Relaxed structures from a DFT study of interstitial O at the coincidence interface of B20 CoSi(001) with Ti-terminated TiN(111)

They can include metastable forms and reference structures, such as a clean host or a free molecule. Learned potentials proposed many of the starting structures, and made any amorphous part.

A slab (Co72N45OSi72Ti60, net moment 9.5 μB), relaxed in r2SCAN with the first 54 atoms held:
250
Lattice="8.7644 0 0 -4.3822 13.1466 0 0 0 34.04" pbc="T T F"
N 2.917 3.534 12.516
N 0.014 3.611 12.501
N -1.472 6.168 12.519
N 1.44 6.208 12.533
N 4.38 0.949 12.618
N 1.45 0.997 12.553
N 7.294 0.954 12.572
N 5.823 3.569 12.569
N 4.365 6.162 12.551
N -0.006 8.824 12.609
N 2.901 8.774 12.597
N 5.819 8.817 12.614
N -1.475 11.44 12.634
N 4.403 11.509 12.608
N 1.457 11.472 12.668
Ti 7.329 2.768 13.596
Ti 2.895 5.268 13.582
Ti 2.973 10.552 13.641
Ti 0.004 0.122 13.714
Ti 2.877 0.099 13.688
Ti -0.015 5.352 13.735
Ti -1.472 7.897 13.672
Ti 5.854 0.094 13.85
Ti 4.371 2.693 13.777
Ti 1.453 2.789 13.754
Ti 5.835 5.296 13.75
Ti 1.444 7.903 13.841
Ti 4.337 7.865 13.765
Ti -2.953 10.542 13.784
Ti -0.01 10.596 13.877
Si 2.731 1.835 15.731
Co -0.924 4.048 15.664
Co 3.558 4.154 15.66
Si 2.69 6.474 15.738
Si 6.923 1.785 15.807
Si -1.687 6.347 15.753
Co -0.784 8.612 15.798
Co 3.519 8.699 15.791
Co -0.718 12.825 15.825
Co 3.406 12.785 15.813
Si -1.666 10.73 15.935
Si 2.469 10.727 15.968
Si 1.313 4.169 16.13
Si -3.056 12.839 16.119
Si 5.69 4.057 16.34
Si 5.723 8.518 16.328
Co 0.435 1.923 16.429
Co 0.453 6.366 16.543
Co 4.849 6.366 16.525
Si 1.326 8.508 16.544
Co 4.838 10.729 16.612
Si 1.307 12.811 16.645
Co 4.795 1.92 16.656
Co 0.402 10.696 16.824
Ti -0.01 0.081 6.525
Ti 2.912 0.08 6.527
Ti 5.834 0.082 6.527
Ti 1.451 2.716 6.506
Ti 4.373 2.715 6.508
Ti 7.296 2.717 6.51
Ti -0.01 5.357 6.502
Ti 2.911 5.357 6.504
Ti 5.835 5.36 6.505
Ti -1.471 7.991 6.52
Ti 1.449 7.992 6.52
Ti 4.374 7.991 6.52
Ti -2.931 10.608 6.531
Ti -0.011 10.608 6.534
Ti 2.912 10.61 6.536
N -0.01 1.831 7.635
N 2.916 1.831 7.636
N 5.833 1.831 7.638
N -1.472 4.468 7.623
N 1.453 4.468 7.624
N 4.373 4.469 7.624
N -0.011 7.105 7.639
N 2.912 7.104 7.637
N 5.833 7.106 7.642
N -1.47 9.73 7.661
N 1.451 9.73 7.662
N 4.371 9.729 7.66
N 2.91 12.35 7.658
N -2.928 12.35 7.658
N -0.009 12.35 7.66
Ti -0.012 3.582 8.833
Ti 2.917 3.58 8.838
Ti 5.832 3.575 8.835
Ti -1.471 6.214 8.845
Ti 1.453 6.214 8.834
Ti 4.37 6.211 8.841
Ti 4.373 0.946 8.862
Ti 7.293 0.949 8.858
Ti 1.454 0.953 8.853
Ti -2.93 8.847 8.875
Ti -0.011 8.845 8.874
Ti 2.909 8.843 8.872
Ti -1.464 11.472 8.884
Ti 1.45 11.469 8.883
Ti 4.373 11.471 8.874
N -0.009 0.074 10.124
N 2.921 0.064 10.126
N 5.829 0.068 10.136
N 1.457 2.704 10.092
N 4.378 2.697 10.097
N 7.291 2.704 10.094
N -0.01 5.345 10.091
N 2.914 5.334 10.084
N 5.83 5.337 10.091
N -1.475 7.966 10.121
N 1.448 7.971 10.124
N 4.372 7.966 10.118
N -2.929 10.59 10.139
N 2.908 10.589 10.141
N -0.009 10.589 10.151
Ti 0.006 1.829 11.339
Ti 1.438 4.448 11.306
Ti 4.392 4.443 11.346
Ti -1.482 4.471 11.341
Ti 2.917 1.825 11.356
Ti 5.827 1.812 11.358
Ti -0.004 7.092 11.363
Ti 2.906 7.094 11.361
Ti 5.819 7.078 11.369
Ti -1.464 9.723 11.417
Ti 1.437 9.722 11.421
Ti 4.372 9.714 11.395
Ti -2.937 12.325 11.366
Ti 0.008 12.326 11.438
Ti 2.908 12.355 11.401
Co 2.559 0.957 17.848
Co -1.782 5.375 17.843
Co 2.593 5.376 17.804
Co 7.019 0.997 17.944
Si -0.875 3.223 17.879
Si 3.454 3.244 17.883
Si -0.891 7.611 17.942
Si 3.506 7.628 17.928
Co -1.81 9.732 17.966
Co 2.615 9.761 18.011
Si -0.923 12.005 18.042
Si 3.509 11.985 18.013
Si 0.465 1.038 18.705
Si 0.474 5.404 18.675
Si 4.842 5.406 18.676
Si 4.835 1.046 18.78
Co 1.345 3.159 18.758
Co 5.74 3.174 18.786
Co 1.358 7.54 18.812
Co 5.73 7.534 18.8
Si 4.842 9.793 18.775
Si 0.469 9.781 18.859
Co -3.041 11.93 18.86
Co 1.354 11.947 18.904
Co -0.843 4.1 20.043
Co 3.521 4.099 20.035
Si 2.643 1.867 20.124
Si 7.045 1.873 20.142
Si -1.721 6.22 20.116
Si 2.663 6.223 20.111
Co -0.862 8.452 20.109
Co 3.537 8.458 20.106
Co -0.869 12.881 20.128
Co 3.543 12.878 20.125
Si -1.732 10.613 20.189
Si 2.669 10.622 20.199
Si 1.289 4.048 20.921
Si 5.669 4.05 20.924
Co 0.421 1.915 21.002
Co 4.79 1.915 21.005
Co 0.418 6.276 20.987
Co 4.798 6.273 20.982
Si 1.294 8.409 20.975
Si 5.675 8.412 20.965
Co 4.802 10.665 21.037
Si -3.101 12.818 20.986
Si 1.28 12.819 21.001
Co 0.411 10.666 21.053
Co 2.602 0.996 22.292
Co 6.984 0.994 22.29
Si -0.905 3.23 22.318
Si 3.476 3.234 22.318
Co -1.779 5.361 22.268
Co 2.606 5.362 22.266
Si -0.899 7.596 22.343
Si 3.486 7.593 22.336
Co -1.777 9.739 22.311
Co 2.603 9.739 22.311
Si -0.908 11.993 22.368
Si 3.478 11.992 22.359
Si 0.458 1.042 23.149
Si 0.469 5.412 23.13
Si 4.851 5.413 23.132
Si 4.845 1.042 23.157
Co 1.334 3.182 23.188
Co 5.717 3.18 23.193
Co 1.336 7.551 23.206
Co 5.722 7.553 23.21
Si 0.468 9.796 23.183
Si 4.856 9.794 23.163
Co -3.046 11.946 23.223
Co 1.331 11.94 23.239
Si 2.648 1.875 24.537
Co -0.848 4.108 24.461
Co 3.543 4.104 24.467
Si -1.731 6.239 24.545
Si 2.654 6.236 24.539
Co -0.839 8.484 24.501
Co 3.553 8.475 24.478
Co -0.829 12.875 24.504
Co 3.531 12.872 24.492
Si 7.016 1.862 24.551
Si -1.729 10.625 24.574
Si 2.652 10.616 24.561
Co 0.371 1.904 25.362
Co 4.785 1.887 25.389
Si 1.279 4.035 25.351
Si 5.664 4.043 25.356
Co 0.402 6.255 25.363
Co 4.791 6.267 25.363
Si 1.288 8.404 25.365
Si 5.682 8.425 25.379
Co 4.796 10.641 25.38
Co 0.387 10.663 25.434
Si -3.115 12.813 25.367
Si 1.289 12.785 25.411
Co 2.599 0.99 26.595
Co -1.739 5.334 26.646
Co 2.647 5.329 26.636
Co 2.656 9.679 26.633
Co 6.993 0.961 26.668
Co -1.714 9.735 26.7
Si -0.87 3.191 26.921
Si 3.513 3.202 26.921
Si -0.858 7.554 26.921
Si 3.53 7.551 26.911
Si 3.53 11.961 26.873
Si -0.909 11.999 27.033
Si 0.482 0.971 27.532
Co 1.318 3.13 27.476
Co 5.711 3.171 27.512
Si 0.502 5.32 27.527
Si 4.876 5.351 27.528
Co 1.338 7.467 27.477
Co 5.715 7.511 27.495
Si 4.88 9.708 27.538
Co -3.093 11.892 27.5
Si 4.868 1.102 27.595
Si 0.525 9.625 27.554
Co 1.445 11.741 27.553
O 0.017 12.785 28.379
